Relaxed structures from a DFT study of P on In's site in free-standing monolayer InSe

They can include metastable forms and reference structures, such as a clean host or a free molecule. Learned potentials proposed many of the starting structures, and made any amorphous part.

A slab (In71PSe72, charge -1, net moment 1 μB), relaxed in HSE06:
144
Lattice="24.2335 0 0 -12.1167 20.9868 0 0 0 21" pbc="T T F"
Se -10.024 19.775 7.701
Se 8.088 2.337 7.832
Se 4.027 2.403 7.789
Se 10.104 5.834 7.849
Se 6.061 5.85 7.843
Se -8.06 16.288 7.78
Se -4.024 16.311 7.839
Se -6.004 19.802 7.772
Se -1.997 19.821 7.841
Se 12.132 2.331 7.859
Se 16.177 2.325 7.893
Se 20.227 2.321 7.94
Se -2.004 5.794 7.915
Se 2.012 5.836 7.877
Se 14.147 5.824 7.867
Se 18.19 5.814 7.892
Se -4.03 9.309 7.874
Se 0.001 9.315 7.885
Se 4.039 9.34 7.857
Se 8.081 9.337 7.856
Se 12.119 9.328 7.861
Se 16.16 9.317 7.864
Se -6.054 12.808 7.858
Se -2.012 12.816 7.862
Se 2.024 12.828 7.871
Se 6.061 12.835 7.876
Se 10.09 12.832 7.876
Se 14.133 12.824 7.867
Se 0.015 16.321 7.861
Se 4.057 16.334 7.898
Se 8.083 16.335 7.9
Se 12.077 16.331 7.888
Se 2.039 19.821 7.877
Se 6.093 19.825 7.937
Se 0.021 2.337 8.004
Se 10.107 19.821 7.976
In 4.068 0.023 8.931
In 12.129 -0.002 9.114
In 6.055 3.504 9.075
In 10.104 3.498 9.097
In 14.152 3.492 9.125
In -4.019 6.979 9.147
In 4.034 7.005 9.111
In 8.08 7.001 9.101
In 12.124 6.994 9.11
In 16.169 6.986 9.126
In -6.051 10.479 9.117
In -2.017 10.486 9.128
In 2.02 10.493 9.124
In 6.059 10.499 9.114
In 10.099 10.5 9.116
In 14.142 10.491 9.114
In -8.072 14 9.099
In -4.036 13.984 9.103
In 0.002 13.991 9.117
In 4.042 13.996 9.134
In 8.077 14.01 9.143
In 12.114 14.001 9.127
In -10.082 17.488 9.054
In -6.074 17.476 9.053
In -2.013 17.488 9.096
In 2.027 17.49 9.132
In -11.985 20.952 9.076
In -4.03 20.984 9.075
In 20.214 0.011 9.249
In 2.068 3.536 9.217
In 18.2 3.483 9.163
In 0.002 6.984 9.163
In 6.081 17.488 9.182
In 10.095 17.489 9.244
In 4.057 20.981 9.155
In 22.201 3.498 9.28
P 12.18 19.754 11.293
In 4.027 0.079 11.715
In 14.14 17.415 11.838
In 8.037 -0.001 11.876
In 6.034 3.499 11.876
In 10.091 3.493 11.894
In 14.142 3.49 11.923
In -4.02 6.985 11.946
In 4.022 6.998 11.909
In 8.074 6.993 11.899
In 12.118 6.99 11.909
In 16.165 6.987 11.924
In -6.057 10.487 11.915
In -2.025 10.496 11.927
In 2.016 10.495 11.923
In 6.052 10.49 11.911
In 10.095 10.492 11.914
In 14.14 10.488 11.911
In -8.077 14 11.905
In -4.048 13.997 11.901
In -0.009 13.995 11.917
In 4.032 13.991 11.933
In 8.063 13.998 11.944
In 12.108 13.99 11.924
In -6.097 17.483 11.857
In -2.033 17.493 11.893
In 2.009 17.49 11.93
In -0.021 20.985 11.913
In 1.923 3.473 12.017
In 18.205 3.481 11.962
In -0.002 6.986 11.967
In 6.068 17.48 11.986
In 10.068 17.528 12.038
In 4.032 20.976 11.952
In 8.12 20.961 12.049
In -1.921 3.44 12.079
Se -10.297 19.929 12.749
Se 4.054 2.303 13.129
Se 8.062 2.328 13.127
Se 6.058 5.824 13.142
Se -4.066 16.343 13.128
Se -6.154 19.836 13.07
Se -2.064 19.826 13.143
Se 0.032 2.27 13.208
Se 12.103 2.332 13.161
Se 16.145 2.333 13.191
Se 10.093 5.823 13.152
Se 14.132 5.828 13.169
Se 18.173 5.835 13.189
Se -2.025 5.863 13.229
Se 2.043 5.868 13.204
Se -4.045 9.338 13.18
Se -0.003 9.349 13.183
Se 4.041 9.332 13.168
Se 8.076 9.319 13.16
Se 12.118 9.321 13.162
Se 16.155 9.325 13.17
Se -6.061 12.825 13.155
Se -2.033 12.839 13.167
Se 2.004 12.828 13.176
Se 6.043 12.805 13.18
Se 10.094 12.811 13.177
Se 14.145 12.818 13.158
Se -8.056 16.313 13.181
Se -0.027 16.329 13.166
Se 4.009 16.314 13.194
Se 12.15 16.305 13.18
Se 1.982 19.821 13.183
Se 6.014 19.811 13.228
Se 20.184 2.34 13.252
Se 8.032 16.265 13.263
Se 10.051 19.797 13.299

A slab (In71PSe72, charge -1, net moment 1 μB), relaxed in HSE06:
144
Lattice="24.2335 0 0 -12.1167 20.9868 0 0 0 21" pbc="T T F"
Se 8.072 2.331 7.845
Se 12.117 2.329 7.845
Se 16.161 2.331 7.845
Se 4.017 2.396 7.789
Se 20.216 2.396 7.789
Se 6.051 5.839 7.842
Se 10.095 5.824 7.841
Se 14.139 5.824 7.841
Se 18.182 5.839 7.843
Se -4.034 9.335 7.842
Se 4.034 9.335 7.841
Se 8.075 9.321 7.837
Se 12.117 9.318 7.842
Se 16.159 9.321 7.838
Se -6.055 12.82 7.846
Se -2.017 12.83 7.844
Se 2.018 12.83 7.844
Se 6.055 12.82 7.846
Se 10.088 12.809 7.846
Se 14.145 12.809 7.846
Se -8.07 16.299 7.791
Se -4.038 16.323 7.841
Se 0 16.326 7.837
Se 4.039 16.323 7.842
Se 8.07 16.3 7.793
Se 12.116 16.288 7.814
Se -6.038 19.806 7.796
Se -2.018 19.825 7.844
Se 2.018 19.825 7.845
Se 6.039 19.806 7.797
Se -2.009 5.84 7.853
Se 2.008 5.84 7.852
Se 0 9.331 7.86
Se -10.097 19.794 7.873
Se 10.097 19.795 7.873
Se 0 2.368 7.996
In 4.07 0.048 8.985
In 20.164 0.049 8.986
In 0.001 0.023 9.068
In 12.117 0 9.104
In 6.045 3.502 9.085
In 10.095 3.494 9.096
In 14.138 3.494 9.096
In 18.189 3.502 9.086
In -4.029 7.006 9.1
In 0 7.002 9.13
In 4.029 7.005 9.099
In 8.074 6.992 9.094
In 12.117 6.985 9.095
In 16.159 6.992 9.095
In -2.019 10.501 9.104
In 2.019 10.501 9.104
In 6.057 10.487 9.096
In 10.093 10.477 9.096
In 14.14 10.477 9.096
In 18.176 10.487 9.096
In -8.072 13.994 9.093
In -4.037 13.992 9.096
In 0 13.997 9.097
In 4.038 13.992 9.097
In 8.072 13.994 9.094
In 12.117 13.968 9.089
In 10.097 17.428 9.087
In 14.136 17.427 9.086
In -6.079 17.479 9.071
In -2.018 17.491 9.092
In 2.018 17.491 9.092
In 6.08 17.48 9.072
In -4.047 20.981 9.092
In 4.047 20.981 9.093
In 2.079 3.556 9.204
In 22.155 3.557 9.205
P 12.113 19.687 11.258
In 4.029 0.097 11.767
In 20.207 0.097 11.768
In 12.117 -0.002 11.907
In 6.026 3.497 11.891
In 10.091 3.488 11.897
In 14.143 3.488 11.897
In 18.207 3.498 11.892
In -4.019 6.999 11.901
In 0 7.002 11.937
In 4.019 6.999 11.9
In 8.072 6.986 11.894
In 12.117 6.98 11.897
In 16.162 6.986 11.895
In -6.055 10.484 11.896
In -2.021 10.506 11.905
In 2.022 10.506 11.905
In 6.055 10.484 11.895
In 10.092 10.47 11.896
In 14.141 10.47 11.896
In 12.117 13.947 11.892
In -8.068 13.981 11.902
In -4.041 13.999 11.897
In 0 14.003 11.899
In 4.041 13.999 11.898
In 8.068 13.98 11.903
In 10.064 17.343 11.875
In 14.17 17.342 11.874
In -6.086 17.482 11.877
In -2.021 17.495 11.891
In 2.022 17.495 11.892
In 6.087 17.482 11.878
In -4.079 20.979 11.899
In 4.08 20.979 11.899
In -1.933 3.487 12
In 1.933 3.486 12
Se -10.359 19.887 12.719
Se 10.358 19.886 12.725
Se -0.001 2.241 13.092
Se 8.059 2.329 13.137
Se 16.175 2.329 13.137
Se 6.049 5.829 13.142
Se 10.093 5.82 13.149
Se 14.14 5.82 13.149
Se 18.185 5.829 13.143
Se 12.117 9.312 13.149
Se -6.052 12.815 13.15
Se 6.052 12.815 13.15
Se 10.09 12.802 13.147
Se 14.144 12.802 13.147
Se -4.052 16.342 13.135
Se 0 16.337 13.15
Se 4.052 16.342 13.135
Se -6.162 19.828 13.103
Se -2.041 19.825 13.145
Se 2.042 19.825 13.145
Se 6.163 19.829 13.103
Se 4.032 2.322 13.166
Se 12.117 2.332 13.153
Se 20.202 2.322 13.166
Se -2.028 5.87 13.192
Se 2.027 5.869 13.191
Se -4.039 9.336 13.155
Se 4.039 9.335 13.154
Se 8.072 9.315 13.152
Se 16.161 9.315 13.153
Se 0 9.356 13.16
Se -2.02 12.843 13.154
Se 2.021 12.843 13.154
Se -8.036 16.286 13.211
Se 8.037 16.286 13.211
Se 12.117 16.273 13.158

A slab (In71PSe72, charge -1, net moment 1 μB), relaxed in HSE06:
144
Lattice="24.2335 0 0 -12.1167 20.9868 0 0 0 21" pbc="T T F"
Se -10.002 19.757 7.416
Se -8.024 16.263 7.483
Se 12.072 16.278 7.482
Se -6.016 19.822 7.527
Se 8.057 2.341 7.622
Se 12.125 2.333 7.621
Se 6.037 5.821 7.633
Se 10.09 5.82 7.612
Se 14.147 5.816 7.62
Se -4.014 9.292 7.633
Se 4.02 9.303 7.632
Se 8.062 9.306 7.602
Se 12.114 9.305 7.588
Se 16.17 9.3 7.602
Se -6.033 12.789 7.571
Se -2.002 12.799 7.613
Se 2.019 12.806 7.622
Se 6.045 12.808 7.596
Se 10.077 12.797 7.566
Se 14.142 12.793 7.553
Se -4.009 16.308 7.566
Se 0.017 16.319 7.603
Se 4.046 16.324 7.613
Se 8.06 16.309 7.573
Se -1.998 19.827 7.601
Se 2.048 19.829 7.627
Se 6.099 19.833 7.634
Se 10.115 19.8 7.649
Se 16.193 2.333 7.655
Se 3.959 2.389 7.68
Se 18.198 5.807 7.654
Se 0.002 9.279 7.675
Se -0.009 2.261 7.801
Se 20.273 2.353 7.759
Se -1.992 5.737 7.805
Se 1.991 5.756 7.777
In 14.145 17.425 8.65
In 10.089 10.476 8.836
In 14.141 10.473 8.83
In -8.064 13.964 8.794
In -4.03 13.978 8.832
In 8.07 13.986 8.832
In 12.112 13.976 8.785
In 10.095 17.443 8.849
In -6.052 17.486 8.772
In -2.008 17.487 8.841
In -11.975 20.793 8.84
In -8.065 20.975 8.759
In -4.036 20.981 8.845
In 12.135 -0.001 8.869
In 6.026 3.493 8.896
In 10.091 3.49 8.867
In 14.154 3.487 8.882
In 18.211 3.488 8.943
In -4.028 6.974 8.936
In 4.025 6.98 8.923
In 8.062 6.98 8.869
In 12.118 6.98 8.858
In 16.172 6.976 8.879
In -6.041 10.469 8.854
In -2.011 10.473 8.897
In 2.014 10.477 8.899
In 6.044 10.48 8.86
In 0.006 13.987 8.864
In 4.04 13.988 8.86
In 2.031 17.49 8.866
In 6.075 17.493 8.867
In 4.078 20.98 8.895
In 0.003 6.977 9.018
In 8.11 20.981 8.959
In 1.956 3.436 9.131
In -1.966 3.428 9.172
P 0.412 0.244 11.322
In 14.081 17.423 11.435
In 4.044 0.043 11.544
In 8.055 -0.001 11.646
In 10.093 10.489 11.633
In 14.133 10.492 11.627
In -4.049 14.006 11.63
In 8.085 14.021 11.631
In 12.104 13.994 11.585
In 16.139 14.01 11.594
In -6.078 17.504 11.572
In -2.027 17.498 11.639
In 10.109 17.572 11.643
In 12.121 0 11.668
In 6.011 3.498 11.695
In 10.086 3.491 11.666
In 14.144 3.49 11.681
In 18.21 3.496 11.74
In -4.055 7.041 11.726
In 4.03 7.024 11.716
In 8.066 6.986 11.668
In 12.114 6.989 11.656
In 16.159 6.991 11.677
In -6.07 10.519 11.652
In -2.024 10.51 11.698
In 2.019 10.509 11.699
In 6.06 10.512 11.657
In -0.001 14.007 11.663
In 4.046 14.006 11.659
In 2.025 17.498 11.665
In 6.082 17.504 11.67
In 4.078 20.983 11.696
In 0.004 7.009 11.816
In 8.172 20.976 11.754
In 1.829 3.42 11.949
In -1.893 3.478 12.003
Se -10.287 19.87 12.49
Se 14.128 12.838 12.849
Se 12.139 16.317 12.826
Se -8.13 16.372 12.798
Se 10.277 19.879 12.787
Se 4.04 2.268 12.947
Se 8.065 2.322 12.91
Se 12.108 2.33 12.921
Se 16.147 2.329 12.949
Se 6.066 5.831 12.945
Se 10.097 5.827 12.914
Se 14.126 5.832 12.922
Se 8.082 9.332 12.902
Se 12.116 9.332 12.891
Se 16.144 9.345 12.901
Se 4.062 9.379 12.946
Se 6.077 12.849 12.9
Se 10.105 12.829 12.866
Se -6.087 12.869 12.879
Se -2.037 12.868 12.912
Se 2.022 12.861 12.923
Se -4.074 16.346 12.862
Se -0.011 16.343 12.908
Se 4.046 16.334 12.911
Se 8.104 16.33 12.897
Se -6.103 19.808 12.859
Se -2.036 19.823 12.899
Se 2.022 19.824 12.921
Se 6.081 19.81 12.95
Se 20.167 2.312 13.031
Se 2.072 5.91 13.017
Se 18.154 5.85 12.968
Se -2.083 5.951 13.035
Se -4.073 9.399 12.95
Se -0.003 9.399 12.986
Se -0.023 2.779 13.584

A slab (In71PSe72, charge -2), relaxed in HSE06:
144
Lattice="24.2335 0 0 -12.1167 20.9868 0 0 0 21" pbc="T T F"
Se -9.97 19.735 7.347
Se -8.037 16.261 7.49
Se -5.999 19.804 7.496
Se 8.087 2.339 7.57
Se 12.143 2.329 7.609
Se 4.005 2.402 7.576
Se 6.059 5.843 7.585
Se 10.108 5.833 7.588
Se 14.156 5.817 7.623
Se -4.017 9.264 7.641
Se 4.026 9.315 7.602
Se 8.078 9.336 7.592
Se 12.12 9.323 7.591
Se 16.166 9.299 7.615
Se -6.04 12.778 7.586
Se -2.006 12.788 7.609
Se 2.025 12.81 7.626
Se 6.045 12.825 7.601
Se 10.08 12.835 7.591
Se 14.126 12.82 7.589
Se -4.006 16.294 7.557
Se 0.026 16.311 7.607
Se 12.055 16.35 7.594
Se -1.991 19.816 7.575
Se 2.05 19.814 7.629
Se 16.199 2.324 7.671
Se 2 5.779 7.692
Se 18.203 5.778 7.68
Se -0.002 9.276 7.652
Se 4.063 16.332 7.654
Se 8.061 16.325 7.699
Se 10.06 19.826 7.661
Se 0.028 2.236 7.775
Se -1.993 5.712 7.766
Se 6.139 19.838 7.812
Se 20.255 2.263 7.857
In 4.055 -0.001 8.669
In -10.074 17.469 8.726
In 6.052 3.501 8.826
In 10.106 3.496 8.835
In 8.078 7.003 8.837
In 12.127 6.996 8.85
In 6.046 10.498 8.847
In 10.1 10.515 8.842
In 14.14 10.493 8.846
In -8.066 13.976 8.815
In -4.031 13.97 8.832
In 12.097 14.027 8.833
In -6.058 17.469 8.759
In -2.005 17.48 8.827
In -11.955 20.748 8.785
In -4.028 20.981 8.805
In 14.165 3.484 8.885
In 20.222 6.939 8.942
In 4.032 6.985 8.868
In 16.18 6.972 8.89
In -6.039 10.456 8.863
In -2.012 10.461 8.887
In 2.016 10.474 8.878
In 0.005 13.978 8.863
In 4.047 13.993 8.888
In 8.061 13.979 8.915
In 2.041 17.482 8.891
In 0.021 20.975 8.855
In 4.057 20.979 8.94
In 2.006 3.457 9.027
In 18.21 3.461 8.991
In 0.003 6.957 8.966
In 6.065 17.476 9.02
In 10.059 17.516 9.017
In -1.949 3.395 9.142
In 8.181 20.931 9.188
P 12.01 20.338 11.237
In 3.987 0.071 11.454
In -10.037 17.474 11.517
In 8.022 0.002 11.604
In 6.035 3.506 11.624
In 10.089 3.497 11.632
In 8.077 7.007 11.634
In 12.118 7.005 11.647
In 6.049 10.511 11.644
In 10.101 10.534 11.64
In 14.128 10.516 11.643
In -8.084 14.003 11.617
In -4.051 13.993 11.631
In 12.078 14.079 11.63
In -6.068 17.488 11.559
In -2.027 17.489 11.624
In 14.144 3.492 11.684
In -4.027 6.981 11.738
In 4.033 7.011 11.662
In 16.164 6.99 11.688
In -6.058 10.489 11.66
In -2.025 10.487 11.687
In 2.015 10.489 11.678
In -0.011 13.989 11.661
In 4.04 13.995 11.692
In 8.046 14.062 11.712
In 2.024 17.481 11.691
In 10.51 18.104 11.725
In -0.039 20.978 11.653
In 3.984 20.972 11.728
In 1.892 3.457 11.841
In 18.204 3.467 11.786
In -0.002 6.98 11.767
In 6.128 17.453 11.822
In -1.871 3.392 11.954
In 8.177 20.873 12.033
Se -10.325 19.929 12.464
Se -6.165 19.83 12.784
Se 4.072 2.29 12.875
Se 8.065 2.327 12.865
Se 12.091 2.33 12.901
Se 6.073 5.831 12.89
Se 10.094 5.83 12.887
Se 14.119 5.838 12.921
Se 4.05 9.34 12.916
Se 8.085 9.337 12.881
Se 12.114 9.337 12.892
Se 16.141 9.345 12.909
Se -4.056 9.351 12.945
Se -6.071 12.835 12.884
Se -2.043 12.84 12.909
Se 1.997 12.824 12.919
Se 6.036 12.794 12.933
Se 10.111 12.841 12.898
Se 14.119 12.859 12.86
Se -8.035 16.331 12.86
Se -4.061 16.34 12.855
Se -0.035 16.322 12.906
Se 8.15 16.303 12.923
Se 12.228 16.391 12.874
Se -2.088 19.821 12.875
Se 1.926 19.81 12.948
Se 16.114 2.333 12.983
Se 18.155 5.848 12.982
Se -2.035 5.875 13.02
Se 2.074 5.887 12.971
Se -0.004 9.359 12.956
Se 3.994 16.297 12.97
Se 5.907 19.807 13.014
Se 20.182 2.346 13.083
Se 0.074 2.493 13.32
Se 9.583 19.522 13.653

A slab (In71PSe72, charge -2), relaxed in HSE06:
144
Lattice="24.2335 0 0 -12.1167 20.9868 0 0 0 21" pbc="T T F"
Se -9.956 19.781 7.387
Se 4.039 2.419 7.647
Se 8.095 2.332 7.724
Se 6.069 5.859 7.735
Se -5.981 19.772 7.677
Se -1.992 19.816 7.745
Se 12.133 2.332 7.764
Se 16.173 2.33 7.792
Se 0.003 2.397 7.807
Se -2.018 5.807 7.804
Se 10.109 5.841 7.757
Se 14.145 5.834 7.779
Se 18.184 5.815 7.803
Se 2.013 5.85 7.755
Se -4.043 9.325 7.79
Se -0.004 9.324 7.786
Se 4.041 9.344 7.756
Se 8.09 9.349 7.767
Se 12.126 9.345 7.784
Se 16.153 9.332 7.789
Se -6.084 12.843 7.815
Se -2.022 12.821 7.782
Se 2.023 12.832 7.78
Se 6.059 12.835 7.779
Se 10.103 12.851 7.795
Se 14.138 12.856 7.827
Se -4.047 16.313 7.777
Se 0.008 16.321 7.774
Se 4.05 16.338 7.804
Se 8.042 16.323 7.81
Se -8.17 16.368 7.773
Se 12.059 16.365 7.845
Se 2.041 19.819 7.779
Se 10.052 19.804 7.761
Se 20.217 2.288 7.886
Se 6.119 19.839 7.908
In 4.044 0.005 8.75
In -11.972 20.946 8.695
In 6.055 3.502 8.955
In 10.1 3.498 8.996
In 14.153 3.495 9.03
In -0.001 6.984 9.049
In 4.035 7.005 9
In 8.081 7.011 9.004
In 12.124 7.008 9.022
In 16.168 6.997 9.039
In -6.062 10.504 9.04
In -2.021 10.49 9.039
In 2.021 10.495 9.025
In 6.059 10.507 9.02
In 10.103 10.526 9.033
In 14.142 10.522 9.048
In -4.045 13.993 9.035
In 0 13.991 9.03
In 4.047 14.003 9.042
In -6.144 17.453 8.983
In -2.026 17.486 9.007
In 2.027 17.49 9.043
In -4.034 20.975 8.974
In 0.014 20.98 9.015
In 16.171 0 9.067
In 2.064 3.528 9.066
In 18.194 3.478 9.077
In -4.026 6.987 9.051
In 8.075 14.006 9.068
In 12.113 14.045 9.074
In -8.096 14.106 9.053
In 6.067 17.485 9.128
In 22.202 3.5 9.165
In 10.034 17.507 9.152
In 13.897 17.767 9.168
In 8.169 20.964 9.238
P 12.351 19.541 10.753
In -8.143 20.979 11.54
In 6.016 3.47 11.754
In 10.079 3.489 11.793
In 14.138 3.492 11.828
In 4.02 6.984 11.797
In 8.066 6.989 11.801
In 12.113 7 11.82
In 16.162 6.992 11.838
In -6.045 10.471 11.834
In -2.015 10.484 11.838
In 2.024 10.488 11.824
In 6.055 10.499 11.817
In 10.097 10.514 11.831
In 14.139 10.509 11.845
In -4.028 13.986 11.834
In 0.005 13.989 11.829
In 4.049 13.997 11.844
In -6.068 17.443 11.797
In -2.009 17.487 11.802
In 2.034 17.487 11.842
In -4.095 20.972 11.772
In -0.031 20.979 11.814
In 1.907 3.433 11.866
In 18.197 3.472 11.873
In -4.016 6.972 11.85
In 0.002 6.97 11.853
In -8.041 13.992 11.866
In 8.077 14.045 11.868
In 12.104 14.039 11.869
In -9.852 17.273 11.877
In 6.121 17.476 11.931
In 10.254 17.828 11.938
In 4.013 20.976 11.858
In -1.922 3.426 11.964
In 8.215 20.904 12.068
Se -10.401 19.885 12.45
Se -6.176 19.832 12.946
Se 0.025 2.214 13.048
Se 4.03 2.241 12.956
Se 8.049 2.322 13.019
Se 6.048 5.799 13.028
Se -2.072 19.825 13.048
Se 12.093 2.332 13.058
Se 16.13 2.337 13.103
Se -2.014 5.85 13.121
Se 2.042 5.828 13.072
Se 10.086 5.82 13.053
Se 14.125 5.83 13.077
Se 18.171 5.835 13.095
Se -4.03 9.318 13.093
Se 0.01 9.328 13.081
Se 4.044 9.315 13.063
Se 8.074 9.314 13.062
Se 12.113 9.323 13.08
Se 16.157 9.324 13.092
Se -6.023 12.788 13.095
Se -2.008 12.82 13.088
Se 2.018 12.817 13.079
Se 6.051 12.804 13.087
Se 10.094 12.818 13.101
Se 14.145 12.83 13.096
Se -4.01 16.33 13.064
Se -0.004 16.322 13.076
Se 4.022 16.31 13.111
Se 8.123 16.305 13.123
Se 12.189 16.348 13.099
Se 1.961 19.819 13.092
Se 5.974 19.827 13.123
Se 20.186 2.357 13.152
Se -7.872 16.217 13.299
Se 9.819 19.702 13.613

A slab (In71PSe72, charge +2), relaxed in rev-vdW-DF2:
144
Lattice="24.2958 0 0 -12.1479 21.0408 0 0 0 21" pbc="T T F"
Se 4.103 2.369 7.727
Se 20.193 2.369 7.727
Se 12.148 16.304 7.727
Se -2.033 5.886 7.792
Se 2.034 5.886 7.792
Se 0 9.366 7.848
Se -8.067 16.336 7.791
Se 8.067 16.337 7.792
Se -4.036 16.358 7.848
Se 4.037 16.358 7.848
Se -6.033 19.859 7.791
Se 6.034 19.859 7.792
Se 8.121 2.338 7.856
Se 12.148 2.337 7.869
Se 16.176 2.338 7.857
Se 0 2.358 7.91
Se 10.128 5.847 7.873
Se 14.169 5.847 7.873
Se 6.085 5.864 7.857
Se 18.211 5.864 7.857
Se 12.148 9.347 7.873
Se -4.053 9.362 7.864
Se 4.053 9.362 7.864
Se 8.098 9.352 7.868
Se 16.199 9.352 7.869
Se -6.066 12.85 7.864
Se 10.113 12.84 7.857
Se 14.184 12.84 7.857
Se -2.021 12.86 7.86
Se 2.022 12.86 7.86
Se 6.067 12.85 7.864
Se 0 16.362 7.86
Se -10.105 19.862 7.907
Se -2.013 19.87 7.864
Se 2.014 19.87 7.864
Se 10.105 19.862 7.909
In 0.001 -0.001 9.002
In 4.147 0.06 9.024
In 20.149 0.06 9.025
In 2.126 3.562 9.025
In 22.171 3.562 9.025
In 10.126 17.42 9.024
In 14.17 17.42 9.024
In 8.119 0 9.14
In 16.178 0 9.14
In 6.106 3.525 9.118
In 18.19 3.526 9.118
In -4.059 7.031 9.14
In 0 7.029 9.108
In 4.059 7.031 9.14
In -8.088 14.01 9.14
In 8.089 14.011 9.14
In 12.148 13.991 9.118
In -6.061 17.527 9.107
In 6.061 17.527 9.108
In 12.148 0.006 9.167
In 10.139 3.515 9.164
In 14.158 3.515 9.164
In 8.114 7.023 9.164
In 12.148 7.014 9.172
In 16.183 7.023 9.164
In -2.024 10.529 9.153
In 2.025 10.529 9.153
In 6.079 10.518 9.167
In 10.123 10.503 9.164
In 14.173 10.504 9.164
In 18.218 10.518 9.167
In -4.041 14.023 9.153
In 0 14.027 9.157
In 4.042 14.023 9.153
In -2.017 17.53 9.153
In 2.018 17.53 9.153
P -0.002 -0.001 11.791
In 4.14 0.12 11.811
In 20.156 0.12 11.812
In 2.174 3.526 11.812
In 22.123 3.525 11.812
In 10.182 17.396 11.812
In 14.114 17.395 11.812
In 6.11 3.528 11.935
In 18.187 3.528 11.936
In 0 7.003 11.913
In 12.148 13.986 11.936
In -6.083 17.54 11.913
In 6.084 17.54 11.913
In 8.089 0 11.955
In 12.148 0.004 11.977
In 16.207 0 11.955
In 10.136 3.512 11.972
In 14.16 3.512 11.972
In -4.044 7.006 11.955
In 4.045 7.005 11.955
In 8.11 7.022 11.972
In 12.148 7.014 11.982
In 16.187 7.022 11.972
In -2.022 10.521 11.96
In 2.022 10.521 11.96
In 6.077 10.519 11.976
In 10.122 10.507 11.972
In 14.175 10.507 11.972
In 18.219 10.519 11.976
In -8.103 14.036 11.955
In -4.048 14.03 11.96
In 0 14.028 11.966
In 4.048 14.03 11.96
In 8.104 14.036 11.955
In -2.025 17.532 11.96
In 2.026 17.532 11.96
Se 0 2.036 12.853
Se -10.384 20.022 12.852
Se 10.383 20.022 12.855
Se 4.056 2.342 13.24
Se 8.09 2.334 13.244
Se 16.206 2.334 13.244
Se 20.241 2.342 13.241
Se -1.988 5.763 13.212
Se 1.989 5.763 13.212
Se 6.067 5.84 13.244
Se 18.23 5.84 13.244
Se 0 9.314 13.235
Se 10.124 12.868 13.244
Se 14.172 12.868 13.244
Se -8.151 16.437 13.211
Se -4.081 16.384 13.235
Se 4.082 16.384 13.235
Se 8.152 16.438 13.212
Se 12.148 16.358 13.241
Se -6.163 19.882 13.212
Se 6.164 19.882 13.212
Se 12.148 2.336 13.273
Se 10.12 5.843 13.27
Se 14.177 5.843 13.27
Se -4.038 9.333 13.252
Se 4.039 9.333 13.252
Se 8.097 9.353 13.273
Se 12.148 9.356 13.27
Se 16.2 9.353 13.272
Se -6.085 12.877 13.252
Se -2.028 12.857 13.255
Se 2.028 12.857 13.256
Se 6.085 12.877 13.252
Se 0 16.369 13.256
Se -2.046 19.872 13.252
Se 2.047 19.872 13.252
